Relaxed surfaces of Y7Rh2Te2 (Imm2)

Miller indices refer to the conventional cell with roughly a = 3.9 Å, b = 15.8 Å, c = 9.6 Å. A slab's termination, or an adsorbate's site, needn't be the most stable one. Unless it was free, the lattice is the bulk crystal's, which may come from another functional.

A (011) slab (4 Rh, 4 Te and 14 Y atoms), relaxed in r2SCAN with the first 8 atoms held:
22
Lattice="3.9448 0 0 1.9724 9.2242 0 0 0 29.7175" pbc="T T F"
Rh 3.945 7.829 12.708
Te 3.945 3.28 12.924
Y 1.972 5.762 13.261
Y 3.945 0.295 13.888
Y 3.945 7.34 15.829
Y 3.945 3.805 16.017
Te 1.972 1.291 16.204
Rh 1.972 5.633 16.97
Y 1.972 2.974 7.726
Te 1.972 6.143 7.894
Y 3.945 8.661 7.869
Rh 3.945 1.336 8.907
Y 3.945 4.955 10.126
Y 1.972 8.002 10.644
Y 1.972 1.814 10.906
Y 3.945 0.005 18.345
Y 1.972 3.106 18.779
Y 3.945 6.076 19.157
Rh 3.945 3.124 20.7
Y 1.972 0.831 21.289
Te 1.972 7.586 21.26
Y 1.972 4.427 22.025

A (010) slab (4 Rh, 4 Te and 14 Y atoms), relaxed in r2SCAN with the first 9 atoms held:
22
Lattice="3.9448 0 0 0 9.5653 0 0 0 29.0222" pbc="T T F"
Y 1.972 8.737 11.432
Te 1.972 1.544 13.485
Y 1.972 4.784 13.485
Te 0 7.273 13.485
Y 1.972 8.737 15.537
Y 0 2.542 15.782
Y 0 5.947 16.394
Rh 1.972 4.086 17.263
Rh 0 8.869 17.594
Y 0 4.2 7.647
Y 1.972 7.317 8.244
Y 1.972 1.239 8.375
Rh 1.972 3.89 9.492
Rh 0 9.137 9.474
Y 0 5.786 10.626
Y 0 2.402 11.117
Y 1.972 1.212 18.399
Y 1.972 7.293 19.04
Y 0 3.96 19.548
Y 0 9.554 21.01
Te 0 6.53 21.343
Te 1.972 2.312 21.416

A (001) slab (6 Rh, 6 Te and 21 Y atoms), relaxed in r2SCAN with the first 14 atoms held:
33
Lattice="3.9448 0 0 0 15.7749 0 0 0 29.2689" pbc="T T F"
Te 1.972 7.887 12.054
Y 1.972 2.909 12.433
Y 1.972 12.866 12.433
Y 0 0 13.596
Rh 0 3.778 14.294
Rh 0 11.997 14.294
Y 1.972 5.835 14.426
Y 1.972 9.94 14.426
Y 1.972 2.297 15.838
Y 1.972 13.478 15.838
Te 0 7.887 15.89
Te 0 0 16.836
Y 0 4.978 17.215
Y 0 10.797 17.215
Y 0 5.123 7.671
Y 0 10.652 7.671
Y 1.972 7.887 8.938
Rh 1.972 4.363 9.443
Rh 1.972 11.412 9.443
Y 0 2.204 9.603
Y 0 13.571 9.603
Te 1.972 0 10.915
Y 0 5.617 11.082
Y 0 10.158 11.082
Y 1.972 7.887 18.348
Rh 1.972 4.122 18.847
Rh 1.972 11.652 18.847
Y 0 2.043 19.412
Y 0 13.732 19.412
Y 0 5.714 20.497
Y 0 10.061 20.497
Te 1.972 0 20.674
Te 1.972 7.887 21.59

A (013) slab (8 Rh, 8 Te and 28 Y atoms), relaxed in r2SCAN with the first 24 atoms held:
44
Lattice="3.9448 0 0 1.9724 24.1409 0 0 0 30.2912" pbc="T T F"
Y 1.972 14.662 11.832
Y 1.972 22.912 12.059
Y 3.945 11.761 12.651
Y 1.972 19.165 12.742
Y 3.945 2.795 12.873
Rh 1.972 4.838 13.15
Y 1.972 8.679 13.215
Te 3.945 16.716 13.265
Te 1.972 0.493 13.9
Rh 1.972 12.244 14.647
Y 3.945 21.52 14.623
Y 3.945 5.983 14.957
Y 3.945 14.234 15.184
Y 1.972 3.082 15.776
Y 3.945 10.487 15.867
Y 3.945 18.258 15.998
Y 0 0 16.34
Rh 1.972 20.3 16.275
Te 1.972 8.037 16.391
Te 1.972 15.956 17.026
Y 1.972 12.841 17.749
Rh 3.945 3.565 17.772
Y 3.945 21.445 18.082
Y 1.972 5.555 18.31
Te 1.972 17.819 7.783
Y 1.972 14.789 8.451
Y 1.972 20.352 9.576
Y 1.972 11.475 9.79
Rh 3.945 13.602 10.11
Y 3.945 17.346 10.162
Te 3.945 9.108 10.701
Y 3.945 6.06 11.542
Rh 3.945 20.818 11.561
Y 1.972 18.538 18.811
Y 1.972 1.792 18.928
Rh 3.945 11.539 19.139
Y 1.972 9.62 19.234
Y 3.945 15.462 19.405
Te 1.972 23.52 19.62
Rh 3.945 19.176 20.611
Y 1.972 12.878 21.09
Y 1.972 20.851 21.412
Y 1.972 17.195 21.924
Te 3.945 14.837 22.561
